Relaxed structures from a DFT study of a free-standing 0.44 nm diameter [2-1-10] nanowire of Ru (P63/mmc); 3 atoms per repeat

They can include metastable forms, forms that only their symmetry keeps from distorting, and reference structures, such as a clean host or a free molecule. Many lattices were held, and may come from another functional.

A wire (3 Ru atoms), relaxed in PBEsol:
3
Lattice="2.7087 0 0 0 14 0 0 -7 12.1244" pbc="T F F"
Ru 1.354 3.701 4.8
Ru 1.354 2.373 6.663
Ru 0 4.426 6.723

A wire (3 Ru atoms), relaxed in r2SCAN:
3
Lattice="2.7087 0 0 0 14 0 0 -7 12.1244" pbc="T F F"
Ru 1.354 3.688 4.8
Ru 1.354 2.367 6.651
Ru 0 4.444 6.736

A wire (3 Ru atoms, net moment 3 μB), relaxed in r2SCAN:
3
Lattice="2.7087 0 0 0 14 0 0 -7 12.1244" pbc="T F F"
Ru 1.354 3.719 4.779
Ru 1.354 2.358 6.687
Ru 0 4.424 6.721
